Relaxed point defects in NiSb23O37H5 (P1)

Each is one defect in a periodic cell, named by the atoms that it adds and removes. Nearby atoms may have rearranged, and its site needn't be the most stable one. Unless it was free, the lattice is the bulk crystal's, which may come from another functional.

O in place of one Sb atom (H10Ni2O75Sb45, charge -1), loosely relaxed in r2SCAN+rVV10:
132
Lattice="-7.7461 -11.082 -0.0222 3.8555 -5.5059 11.7497 -7.7733 11.1014 0.0639" pbc="T T T"
O -3.979 -0.834 0.016
Sb -13.662 1.186 0.052
H -3.22 -1.159 0.55
H -10.933 -0.963 0.537
H -12.87 -1.984 0.913
H -5.114 -2.05 0.943
O -2.315 -2.711 1.315
O -9.302 0.048 1.325
O -10.187 -2.851 1.423
O -5.49 -2.857 1.363
O -13.015 -2.85 1.355
O -6.398 -0.032 1.426
O -1.5 0.03 1.375
O -14.147 -0.106 1.45
H -11.138 -2.948 1.654
Sb -0.176 -1.361 1.749
Sb -7.907 -1.271 1.766
Sb -7.695 -6.958 2.144
H -2.778 -3.112 2.098
Sb -3.886 -6.904 2.205
Sb -7.732 4.201 2.22
Sb -3.884 4.258 2.197
H -12.805 -0.704 2.434
H -4.994 -0.601 2.385
O -9.161 -8.27 2.456
O -6.228 -8.261 2.508
O -10.153 -5.554 2.542
O -5.348 -5.587 2.492
O -2.488 -5.395 2.455
O -9.226 2.909 2.528
O -6.307 2.859 2.522
O -5.337 5.588 2.521
H -4.069 -1.784 2.757
O -4.326 -0.896 3.042
H -11.99 -1.839 3.17
O -12.178 -0.883 3.165
O -3.592 -3.629 3.562
O -2.655 -4.737 3.728
O -7.741 -10.363 3.937
Sb -1.82 1.513 3.931
Sb -5.925 -9.552 4.033
O -7.703 -6.142 3.968
Sb -9.805 -4.253 4.001
Sb -5.524 -4.255 3.959
O -11.619 -3.48 3.954
O -7.787 0.774 3.979
Sb -9.6 1.595 3.992
Sb -5.957 1.594 4.047
O -3.905 3.503 4.047
O -7.692 4.965 4.037
Sb -5.71 6.833 4.04
O -3.742 -7.515 4.067
O -9.228 -8.252 5.373
O -6.343 -8.238 5.44
O -10.135 -5.548 5.495
O -5.044 -5.437 5.453
O -6.356 2.847 5.511
O -9.224 2.861 5.473
O -5.275 5.595 5.529
Sb -7.796 -6.958 5.793
Sb -3.663 -6.806 5.948
Sb -7.854 4.255 5.891
Sb -3.871 4.253 5.876
Sb -3.722 -1.368 6.048
Sb 0.016 -1.179 6.013
Sb -7.745 -1.104 6.005
O -2.064 -5.718 6.083
Sb -11.592 -1.387 6.08
O -5.215 -2.684 6.305
O -6.261 -10.935 6.36
O -13.08 -2.684 6.396
O -10.122 -2.713 6.386
O -2.291 -2.696 6.374
O -9.241 0.145 6.437
O -1.462 0.115 6.42
O -6.272 0.172 6.397
Sb -1.957 -4.09 7.735
Sb -5.93 -9.655 7.835
Sb -1.869 -9.693 7.842
O -7.787 -8.899 7.849
Sb -5.625 -3.97 7.767
Sb 2.089 -3.998 7.821
O -7.71 -1.929 7.812
O 0.086 -1.94 7.831
Sb -5.956 1.506 7.815
O -3.827 -11.783 7.867
Ni -3.902 -8.299 7.884
O -11.597 -4.733 7.901
O -3.824 -4.746 7.907
Sb -9.769 -3.984 7.866
O -3.791 -0.648 7.892
Sb -1.88 1.382 7.879
O -7.817 2.219 7.922
Ni -3.882 2.839 7.88
O -5.302 -13.822 9.316
O -6.28 -10.957 9.289
O -5.321 -2.698 9.284
O -2.323 -2.745 9.324
O -9.221 0.097 9.336
O -1.461 0.105 9.337
O -6.287 0.198 9.28
O -10.087 -2.718 9.369
Sb -7.686 -1.169 9.635
Sb -3.804 -12.556 9.68
Sb -3.783 -1.478 9.7
Sb 0.015 -1.221 9.657
Sb -7.827 -7.017 9.87
Sb -0.088 -7.021 9.876
Sb -3.943 -6.844 9.861
Sb -3.921 4.246 9.903
O -5.388 -5.521 10.188
O 2.424 -5.533 10.223
O -1.514 -8.353 10.26
O -9.26 -8.328 10.277
O -6.357 -8.277 10.266
O -10.163 -5.595 10.292
O -2.425 -5.641 10.292
O -6.343 2.856 10.312
Sb -5.686 -4.149 11.618
O -3.819 -14.538 11.68
O -7.726 -10.438 11.745
O 0.029 -10.385 11.738
Sb -1.833 -9.717 11.66
Sb -5.907 -9.605 11.662
O -4.044 -7.621 11.688
O -7.868 -6.265 11.741
Sb -2.068 -4.286 11.717
Sb 2.086 -4.175 11.665
O -3.857 -3.426 11.667
Sb -1.825 1.384 11.701
Sb -5.918 1.511 11.69
O -3.966 3.443 11.717

O in place of one Sb atom (H10Ni2O75Sb45, charge -3), loosely relaxed in r2SCAN+rVV10:
132
Lattice="-7.7461 -11.082 -0.0222 3.8555 -5.5059 11.7497 -7.7733 11.1014 0.0639" pbc="T T T"
Sb -5.6 -4.18 0.029
Sb -13.667 1.164 0.044
O -3.733 -4.839 0.05
H -10.942 -1.006 0.487
H -3.287 -1.069 0.613
H -12.893 -2.023 0.92
H -5.079 -1.96 0.996
O -9.318 0.028 1.343
O -13.011 -2.888 1.371
O -10.216 -2.892 1.434
O -2.227 -2.791 1.363
O -5.496 -2.748 1.406
O -6.402 -0.045 1.436
O -1.468 0.021 1.364
O -14.136 -0.115 1.456
H -11.169 -2.994 1.654
Sb -0.177 -1.376 1.781
Sb -7.899 -1.279 1.782
O -9.298 5.67 1.79
H -2.555 -3.301 2.143
Sb -7.649 4.154 2.098
Sb -7.776 -6.958 2.174
Sb -3.9 4.176 2.227
Sb -3.823 -6.617 2.297
H -4.85 -0.494 2.287
O -9.212 -8.31 2.442
O -6.284 -8.217 2.511
H -12.862 -0.735 2.477
O -9.183 2.923 2.484
O -5.291 5.57 2.511
O -10.158 -5.618 2.55
O -5.291 -5.311 2.604
O -6.21 2.765 2.574
O -4.002 -0.672 2.735
O -2.513 -5.185 2.802
H -4.042 -1.613 3.027
H -12.055 -1.891 3.208
O -12.291 -0.944 3.248
O -7.703 -10.355 3.912
Sb -1.806 1.46 3.948
Sb -9.601 1.628 3.93
O -7.604 4.921 3.941
Sb -5.904 -9.489 4.002
O -7.797 -6.199 3.999
Sb -9.815 -4.293 3.99
O -11.634 -3.529 3.962
O -7.816 0.748 3.964
Sb -5.731 6.771 4.031
O -3.829 -7.431 4.118
Sb -5.632 -4.043 4.126
O -4.003 -2.982 4.132
Sb -5.962 1.53 4.109
O -3.911 3.467 4.082
O -9.273 -8.272 5.366
O -9.217 2.861 5.421
O -6.385 -8.267 5.475
O -10.151 -5.561 5.512
O -5.278 5.567 5.543
O -5.156 -5.372 5.561
O -6.381 2.82 5.557
Sb -7.849 -6.991 5.821
Sb -3.764 -1.602 5.754
Sb -7.889 4.279 5.797
Sb -3.872 4.226 5.902
Sb -3.754 -6.731 5.982
O -2.132 -5.668 5.977
Sb 0.068 -1.207 5.99
Sb -11.608 -1.365 6.107
Sb -7.821 -1.122 6.055
O -1.389 0.11 6.317
O -6.221 -10.966 6.373
O -13.082 -2.68 6.42
O -10.136 -2.699 6.409
O -2.257 -2.72 6.357
O -6.374 0.178 6.408
O -5.331 -2.627 6.451
O -9.301 0.151 6.478
Sb -1.96 -4.095 7.726
Sb -6.013 -9.632 7.829
Sb 2.093 -4.006 7.835
O 0.085 -1.948 7.822
O -3.616 -0.589 7.814
Sb -2.043 1.171 7.83
Sb -6.017 1.533 7.781
O -3.817 -11.786 7.899
Sb -1.922 -9.688 7.891
O -7.891 -8.988 7.866
Ni -3.947 -8.28 7.895
O -11.595 -4.725 7.896
O -3.831 -4.742 7.911
Sb -9.768 -3.972 7.882
Sb -5.647 -3.976 7.856
O -7.798 -1.948 7.861
Ni -3.912 2.819 7.891
O -7.877 2.239 7.95
O -6.318 0.192 9.224
O -5.31 -13.816 9.323
O -6.277 -10.966 9.291
O -2.323 -2.76 9.31
O -5.302 -2.649 9.306
O -10.11 -2.735 9.402
O -9.254 0.098 9.377
O -1.456 0.054 9.364
Sb -3.74 -1.408 9.613
Sb -3.809 -12.555 9.707
Sb 0.04 -1.245 9.656
Sb -7.695 -1.142 9.664
Sb -7.9 -7.073 9.842
Sb -0.073 -7.031 9.868
Sb -3.961 -6.85 9.88
Sb -3.949 4.216 9.92
O -5.389 -5.504 10.201
O 2.442 -5.507 10.203
O -9.314 -8.355 10.322
O -1.484 -8.363 10.319
O -6.398 -8.291 10.27
O -10.173 -5.616 10.285
O -2.455 -5.648 10.306
O -6.314 2.917 10.33
O -3.814 -14.539 11.685
O -7.725 -10.469 11.73
Sb -5.917 -9.616 11.655
O -4.084 -7.629 11.705
O -7.888 -6.296 11.714
O -0.109 -6.259 11.727
Sb -2.078 -4.3 11.726
Sb 2.098 -4.188 11.672
Sb -5.69 -4.144 11.652
O -3.863 -3.457 11.71
Sb -1.832 1.334 11.723
Sb -5.776 1.48 11.697
O -3.939 3.463 11.747

O in place of one Sb atom (H10Ni2O75Sb45, charge -5), loosely relaxed in r2SCAN+rVV10:
132
Lattice="-7.7461 -11.082 -0.0222 3.8555 -5.5059 11.7497 -7.7733 11.1014 0.0639" pbc="T T T"
O -11.62 -0.778 0.046
O -3.889 -0.751 0.035
Sb -5.934 1.306 0.034
O -11.577 -4.802 0.051
Sb -5.694 6.946 0.066
Sb -13.65 1.438 0.199
Sb -1.859 1.609 0.214
H -10.92 -1.249 0.561
H -3.077 -0.914 0.566
H -4.977 -1.94 0.822
H -12.835 -1.897 0.933
O -5.3 -2.762 1.264
O -10.112 -2.722 1.312
O -2.439 -2.803 1.372
O -13.129 -2.712 1.399
O -9.172 0.049 1.394
O -1.471 0.051 1.382
O -14.12 0.021 1.524
O -6.316 -0.015 1.45
H -3.353 -2.967 1.686
Sb -0.08 -1.296 1.746
H -10.903 -2.961 1.841
Sb -7.805 -1.297 1.763
O -5.369 -8.598 1.943
O -2.351 2.575 1.93
Sb -3.948 -6.972 2.031
Sb -3.876 4.284 2.079
Sb -7.876 4.175 2.181
O -5.368 -5.654 2.44
H -4.874 -0.793 2.432
O -10.134 -5.576 2.516
O -2.288 -5.595 2.49
H -12.485 -0.628 2.466
O -9.24 2.762 2.48
O -6.403 2.825 2.462
O -5.373 5.701 2.509
O -7.768 -8.672 3.04
O -11.718 -0.845 3.024
H -4.202 -1.98 3.243
H -11.783 -1.805 3.225
O -4.295 -1.002 3.185
Sb -6.127 -9.476 3.743
Sb -1.68 1.624 3.743
O -3.893 -3.605 3.846
O -3.831 -7.608 3.942
Sb -5.825 -4.396 3.877
O -11.526 -3.468 3.925
Sb -5.935 1.584 3.931
O -3.98 3.533 3.943
Sb -9.604 -4.353 3.967
Sb -2.064 -4.305 3.962
O -7.754 0.71 3.97
Sb -9.595 1.5 3.971
O -7.756 4.891 4.014
O -7.811 -10.97 4.129
Sb -5.6 6.879 4.082
O -7.736 -5.598 4.272
O -9.301 -8.033 5.25
O -6.301 -8.104 5.309
O -9.2 2.795 5.442
O -6.333 2.81 5.438
O -2.414 -5.597 5.473
O -10.184 -5.451 5.535
O -5.278 -5.476 5.484
O -5.262 5.518 5.518
Sb -7.776 -6.861 5.798
Sb -3.921 -6.879 5.757
Sb -7.764 4.116 5.831
Sb -3.769 4.189 5.783
Sb -0.017 -1.103 5.852
Sb -11.584 -1.381 6.126
Sb -3.865 -1.329 6.091
Sb -7.729 -1.148 6.064
O -6.26 -11.015 6.447
O -12.992 -2.729 6.442
O -2.468 -2.704 6.393
O -5.362 -2.621 6.425
O -6.246 0.137 6.44
O -10.087 -2.651 6.487
O -9.207 0.148 6.454
O -1.522 0.067 6.479
Sb -5.933 -9.672 7.82
Sb -1.812 -9.609 7.79
O -7.788 -8.955 7.834
Ni -3.885 -8.239 7.826
Sb -5.66 -3.972 7.836
O -7.733 2.231 7.828
O -3.829 -11.697 7.893
O -3.829 -4.696 7.932
Sb -9.794 -3.959 7.947
Sb 2.076 -3.991 7.883
Sb -1.991 -3.913 7.858
O -0.051 -2.015 7.884
O -7.73 -1.907 7.893
Sb -1.879 1.351 7.91
Sb -5.887 1.469 7.861
Ni -3.854 2.834 7.859
O -11.61 -4.704 8
O -3.854 -0.647 7.959
O -5.342 -13.717 9.278
O -6.288 -10.93 9.324
O -9.19 0.22 9.331
O -6.253 0.156 9.312
O -5.36 -2.699 9.365
O -2.375 -2.699 9.402
O -10.111 -2.608 9.378
O -1.487 0.084 9.385
Sb -3.852 -12.498 9.711
Sb 0.019 -1.241 9.656
Sb -7.746 -1.117 9.7
Sb -3.851 -6.767 9.829
Sb -3.869 -1.438 9.764
Sb -7.893 -6.968 9.916
Sb 0.176 -6.858 9.884
Sb -3.944 4.309 9.862
O 2.238 -5.68 10.059
O -6.351 -8.223 10.218
O -1.413 -8.18 10.196
O -5.334 -5.5 10.218
O -9.237 -8.348 10.324
O -10.205 -5.594 10.331
O -2.404 -5.498 10.298
O -6.334 2.767 10.258
Sb -1.807 -9.57 11.538
Sb -5.904 -9.568 11.595
O -3.856 -14.412 11.715
O 0.019 -10.35 11.65
O -3.933 -7.571 11.65
Sb -5.707 -4.197 11.695
O -3.89 -3.395 11.7
Sb -5.916 1.513 11.723
O -4.033 3.484 11.702

O in place of one Sb atom (H10Ni2O75Sb45, charge -7), loosely relaxed in r2SCAN+rVV10:
132
Lattice="-7.7461 -11.082 -0.0222 3.8555 -5.5059 11.7497 -7.7733 11.1014 0.0639" pbc="T T T"
O -7.635 -8.959 0.013
Sb -1.748 1.442 0.045
O -11.66 -0.75 0.068
Sb -5.648 6.908 0.13
Sb -13.571 1.423 0.284
H -10.857 -1.073 0.528
H -3.196 -0.998 0.499
H -4.986 -1.938 0.771
H -12.781 -1.921 0.953
O -10.06 -2.818 1.344
O -5.245 -2.758 1.258
O -9.221 0.033 1.323
O -12.966 -2.76 1.433
O -6.352 -0.04 1.418
O -2.48 -2.797 1.466
O -1.423 0.077 1.469
H -3.444 -2.92 1.638
O -14.058 -0.013 1.587
H -10.962 -2.938 1.706
Sb -7.855 -1.301 1.731
O -2.389 2.569 1.944
O -5.358 -8.626 1.998
Sb -0.051 -1.259 1.956
Sb -3.886 -6.93 2.09
Sb -3.831 4.187 2.06
Sb -7.82 4.17 2.193
O -5.335 -5.618 2.446
H -4.952 -0.804 2.423
O -10.126 -5.644 2.527
O -2.343 -5.564 2.547
H -12.416 -0.647 2.48
O -9.213 2.798 2.502
O -6.365 2.825 2.473
O -5.346 5.702 2.479
O -11.636 -0.876 3.014
O -7.769 -8.741 3.053
H -4.255 -1.959 3.249
H -11.721 -1.833 3.219
O -4.381 -0.985 3.191
Sb -1.744 1.622 3.633
Sb -6.123 -9.52 3.753
Sb -5.864 -4.404 3.9
Sb -9.626 -4.347 3.91
O -3.929 -3.557 3.942
O -11.516 -3.485 3.937
O -7.771 0.733 3.929
O -4.01 3.493 3.947
O -3.869 -7.562 3.998
Sb -2.1 -4.256 3.989
O -0.014 -0.122 3.97
Sb -9.62 1.507 4.033
Sb -5.952 1.594 3.966
O -7.732 4.894 4.013
Sb -5.588 6.832 4.076
O -7.695 -5.637 4.219
O -9.372 -7.991 5.157
O -6.391 -8.189 5.342
O -5.316 -5.477 5.508
O -2.436 -5.544 5.512
O -10.136 -5.444 5.505
O -9.176 2.807 5.485
O -6.332 2.842 5.452
O -5.196 5.502 5.508
Sb -7.822 -6.871 5.761
Sb -3.914 -6.844 5.823
Sb -3.695 4.168 5.774
Sb -0.001 -1.173 5.863
Sb -7.758 4.143 5.893
Sb -7.837 -1.082 6.007
O -9.5 0.026 5.972
Sb -11.548 -1.356 6.079
Sb -3.877 -1.359 6.08
O -6.305 -10.992 6.4
O -10.073 -2.664 6.426
O -2.454 -2.702 6.391
O -1.504 0.053 6.407
O -6.443 0.291 6.439
O -12.961 -2.72 6.493
O -5.367 -2.614 6.466
Sb -6.015 -9.568 7.717
Sb -1.973 -9.803 7.81
O -7.893 -8.943 7.796
Ni -3.948 -8.267 7.814
Sb -1.992 -3.954 7.834
Sb -5.927 1.622 7.824
O -3.596 -11.682 7.88
O -3.838 -4.703 7.9
Sb -5.664 -3.973 7.861
Sb 2.167 -4 7.913
Sb -9.732 -3.932 7.907
O -0.027 -2.015 7.87
O -7.917 -1.703 7.897
O -3.829 -0.659 7.943
Sb -1.934 1.288 7.882
O -7.467 2.832 7.913
Ni -3.816 2.851 7.881
O -11.524 -4.723 7.965
O -6.298 -10.861 9.23
O -5.263 -13.683 9.254
O -1.495 0.022 9.348
O -6.418 0.355 9.295
O -10.099 -2.698 9.412
O -5.319 -2.677 9.354
O -2.359 -2.745 9.384
Sb 0.097 -1.21 9.63
Sb -3.727 -12.462 9.736
Sb -0.029 -7.019 9.743
O -1.697 -11.127 9.781
Sb -4 -6.806 9.788
Sb -3.804 -1.444 9.753
Sb -7.756 -1.05 9.764
Sb -8.015 -6.912 9.931
Sb -3.856 4.249 9.979
O -1.445 -8.349 10.171
O -6.385 -8.145 10.238
O -2.478 -5.588 10.247
O -5.378 -5.42 10.199
O 2.56 -5.481 10.262
O -9.245 -8.388 10.363
O -10.016 -5.731 10.358
O -6.302 2.939 10.377
Sb -5.882 -9.546 11.518
Sb -1.817 -9.683 11.611
O -3.984 -7.579 11.627
O -7.682 -10.345 11.74
O 0.061 -10.339 11.696
O -0.121 -6.268 11.709
Sb -2.036 -4.308 11.709
Sb -5.668 -4.111 11.693
O -3.825 -3.408 11.683
Sb -5.896 1.609 11.762
O -3.976 3.463 11.8

O in place of one Sb atom (H10Ni2O75Sb45, charge -2, atomic moments summing to 0.9 μB), relaxed in r2SCAN+rVV10:
132
Lattice="-7.7461 -11.082 -0.0222 3.8555 -5.5059 11.7497 -7.7733 11.1014 0.0639" pbc="T T T"
O -3.766 -4.82 0.045
Sb -5.637 -4.174 0.025
Sb -13.657 1.175 0.043
H -10.936 -0.99 0.487
H -3.288 -1.074 0.592
H -12.883 -2.025 0.92
H -5.1 -1.967 1.014
O -9.327 0.038 1.338
O -13.019 -2.889 1.37
O -10.208 -2.882 1.433
O -5.516 -2.759 1.419
O -2.302 -2.726 1.351
O -14.135 -0.116 1.442
O -6.417 -0.043 1.423
O -1.469 0.038 1.37
H -11.157 -2.991 1.663
Sb -0.174 -1.358 1.778
Sb -7.915 -1.273 1.782
O -9.292 5.657 1.774
H -2.704 -3.151 2.141
Sb -7.767 -6.953 2.176
Sb -7.643 4.095 2.185
Sb -3.884 4.182 2.226
Sb -3.895 -6.726 2.287
H -4.887 -0.473 2.262
O -9.199 -8.304 2.442
O -6.241 -8.183 2.533
H -12.874 -0.74 2.48
O -9.192 2.892 2.521
O -5.325 5.534 2.519
O -10.157 -5.611 2.552
O -5.246 -5.321 2.588
O -6.221 2.739 2.578
O -2.462 -5.312 2.748
O -4.061 -0.623 2.76
H -4.076 -1.567 3.042
H -12.072 -1.897 3.21
O -12.331 -0.958 3.268
O -7.698 -10.349 3.894
Sb -1.804 1.461 3.942
Sb -5.9 -9.5 4.016
O -7.793 -6.194 4.001
Sb -9.805 -4.295 4
O -11.631 -3.543 3.955
O -7.809 0.729 3.976
Sb -9.605 1.588 3.971
O -7.63 4.888 3.992
Sb -5.723 6.768 4.04
O -3.813 -7.464 4.12
Sb -5.584 -4.028 4.103
O -3.945 -2.984 4.083
Sb -5.963 1.51 4.147
O -3.917 3.462 4.079
O -9.273 -8.275 5.369
O -6.382 -8.27 5.483
O -10.146 -5.569 5.515
O -5.128 -5.371 5.53
O -9.222 2.819 5.462
O -5.276 5.56 5.549
O -6.382 2.801 5.588
Sb -7.849 -6.991 5.822
Sb -3.729 -1.599 5.753
O -2.105 -5.701 5.937
Sb -3.87 4.222 5.897
Sb -7.923 4.266 5.853
Sb -3.749 -6.728 5.98
Sb 0.081 -1.221 5.989
Sb -11.594 -1.376 6.102
Sb -7.803 -1.146 6.052
O -1.376 0.102 6.306
O -6.214 -10.967 6.362
O -13.068 -2.69 6.422
O -10.122 -2.713 6.411
O -2.232 -2.731 6.352
O -5.303 -2.644 6.413
O -6.362 0.173 6.399
O -9.286 0.13 6.467
Sb -1.947 -4.078 7.749
Sb -6.012 -9.63 7.815
Sb -5.631 -3.977 7.836
Sb 2.101 -4.011 7.842
O 0.091 -1.954 7.823
O -3.606 -0.609 7.787
Sb -2.019 1.169 7.817
Sb -6.024 1.546 7.765
O -3.796 -11.784 7.892
Sb -1.922 -9.709 7.873
O -7.887 -8.986 7.86
Ni -3.941 -8.279 7.893
O -3.814 -4.754 7.882
O -11.586 -4.74 7.908
Sb -9.759 -3.983 7.889
O -7.768 -1.941 7.868
Ni -3.906 2.812 7.904
O -7.884 2.232 7.953
O -6.303 0.219 9.242
O -5.298 -13.809 9.319
O -6.266 -10.959 9.28
O -2.324 -2.769 9.315
O -5.287 -2.651 9.284
O -10.097 -2.738 9.404
O -1.449 0.05 9.355
O -9.243 0.099 9.375
Sb -3.737 -1.404 9.595
Sb -3.795 -12.551 9.704
Sb 0.059 -1.238 9.655
Sb -7.679 -1.132 9.669
Sb -7.897 -7.067 9.845
Sb -0.133 -7.003 9.871
Sb -3.96 -6.844 9.884
Sb -3.942 4.243 9.917
O -5.37 -5.482 10.199
O 2.442 -5.495 10.208
O -9.318 -8.345 10.321
O -6.391 -8.283 10.266
O -1.523 -8.346 10.325
O -10.165 -5.609 10.288
O -2.448 -5.636 10.302
O -6.356 2.936 10.311
O -3.803 -14.526 11.694
O -7.719 -10.464 11.732
Sb -5.912 -9.606 11.654
O -4.088 -7.626 11.704
O -7.884 -6.29 11.714
O -0.128 -6.251 11.73
Sb -2.079 -4.287 11.731
Sb 2.105 -4.17 11.676
Sb -5.685 -4.129 11.65
O -3.86 -3.42 11.733
Sb -1.824 1.338 11.717
Sb -5.853 1.562 11.675
O -3.99 3.455 11.738

O in place of one Sb atom (H10Ni2O75Sb45, charge -4, atomic moments summing to 0.8 μB), loosely relaxed in r2SCAN+rVV10:
132
Lattice="-7.7461 -11.082 -0.0222 3.8555 -5.5059 11.7497 -7.7733 11.1014 0.0639" pbc="T T T"
O -11.639 -0.776 0.046
O -3.906 -0.774 0.034
Sb -5.925 1.291 0.029
Sb -5.715 6.962 0.049
O -11.597 -4.787 0.059
Sb -13.701 1.36 0.117
Sb -1.892 1.543 0.123
H -10.958 -1.251 0.586
H -3.092 -0.93 0.564
H -4.982 -1.968 0.833
H -12.861 -1.895 0.94
O -5.265 -2.802 1.28
O -10.156 -2.684 1.346
O -2.434 -2.834 1.377
O -13.194 -2.698 1.399
O -1.503 0.036 1.361
O -9.182 0.054 1.418
O -14.17 0.012 1.503
O -6.314 -0.019 1.458
H -3.37 -2.967 1.645
Sb -0.116 -1.32 1.734
Sb -7.811 -1.286 1.79
O -2.456 2.535 1.879
H -10.881 -2.965 1.95
O -5.295 -8.724 2.059
Sb -3.898 -6.967 2.1
Sb -3.916 4.309 2.056
Sb -7.838 4.168 2.184
H -4.876 -0.78 2.421
H -12.628 -0.548 2.418
O -5.348 -5.672 2.473
O -10.153 -5.565 2.495
O -2.335 -5.6 2.518
O -9.23 2.778 2.495
O -6.379 2.825 2.467
O -5.403 5.705 2.512
O -7.868 -8.622 2.94
O -11.919 -0.707 3.07
H -4.208 -1.969 3.233
H -11.892 -1.675 3.219
O -4.298 -0.992 3.174
Sb -1.796 1.701 3.647
Sb -6.278 -9.436 3.679
Sb -5.809 -4.409 3.903
O -3.893 -3.593 3.899
O -11.515 -3.439 3.881
Sb -5.929 1.57 3.939
O -3.954 3.521 3.92
O -3.783 -7.611 4.002
Sb -9.605 -4.354 3.955
Sb -2.064 -4.288 3.969
O -7.753 0.723 3.98
Sb -9.596 1.521 3.992
O -7.764 4.896 4.015
O -7.606 -10.937 4.099
Sb -5.589 6.908 4.072
O -7.74 -5.615 4.246
O -6.364 -8.179 5.248
O -9.346 -8.01 5.184
O -6.304 2.82 5.435
O -2.385 -5.556 5.514
O -5.286 -5.526 5.495
O -10.177 -5.444 5.529
O -9.179 2.81 5.465
O -5.249 5.532 5.492
Sb -7.803 -6.877 5.754
Sb -3.861 -6.855 5.804
Sb -7.732 4.126 5.835
Sb -3.77 4.195 5.764
Sb 0.045 -1.095 5.898
Sb -11.564 -1.36 6.129
Sb -3.843 -1.356 6.079
Sb -7.717 -1.143 6.061
O -6.186 -10.999 6.45
O -12.981 -2.712 6.426
O -2.436 -2.718 6.4
O -5.345 -2.635 6.424
O -6.232 0.14 6.434
O -1.462 0.102 6.445
O -10.078 -2.65 6.473
O -9.193 0.149 6.463
Sb -5.895 -9.67 7.848
Sb -1.797 -9.617 7.807
O -7.753 -8.95 7.846
Ni -3.869 -8.239 7.844
Sb -5.67 -3.971 7.842
O -7.717 2.228 7.846
O -3.803 -11.703 7.904
O -3.842 -4.722 7.921
Sb -9.781 -3.963 7.92
Sb -2.006 -3.96 7.853
Sb 2.091 -3.976 7.866
O 0.016 -1.958 7.855
O -7.714 -1.912 7.888
O -3.824 -0.649 7.94
Sb -1.848 1.356 7.897
Sb -5.87 1.464 7.86
Ni -3.838 2.842 7.852
O -11.602 -4.705 7.992
O -5.33 -13.715 9.27
O -6.254 -10.923 9.348
O -9.171 0.203 9.34
O -6.232 0.153 9.314
O -5.339 -2.698 9.358
O -2.356 -2.716 9.383
O -10.099 -2.638 9.38
O -1.468 0.088 9.37
Sb 0.044 -1.223 9.647
Sb -3.831 -12.51 9.72
Sb -3.84 -1.442 9.747
Sb -7.719 -1.13 9.701
Sb -7.847 -6.987 9.918
Sb 0.126 -6.899 9.886
Sb -3.866 -6.79 9.86
Sb -3.961 4.314 9.865
O 2.26 -5.64 10.107
O -1.417 -8.221 10.213
O -5.338 -5.51 10.239
O -9.232 -8.333 10.314
O -6.324 -8.231 10.258
O -2.406 -5.523 10.3
O -6.326 2.776 10.264
O -10.22 -5.578 10.353
Sb -1.793 -9.617 11.565
O -3.89 -14.449 11.682
O 0.037 -10.385 11.653
Sb -5.914 -9.564 11.667
O -3.933 -7.582 11.686
Sb -5.706 -4.195 11.712
O -3.882 -3.409 11.706
Sb -5.905 1.501 11.712
O -4.039 3.468 11.692
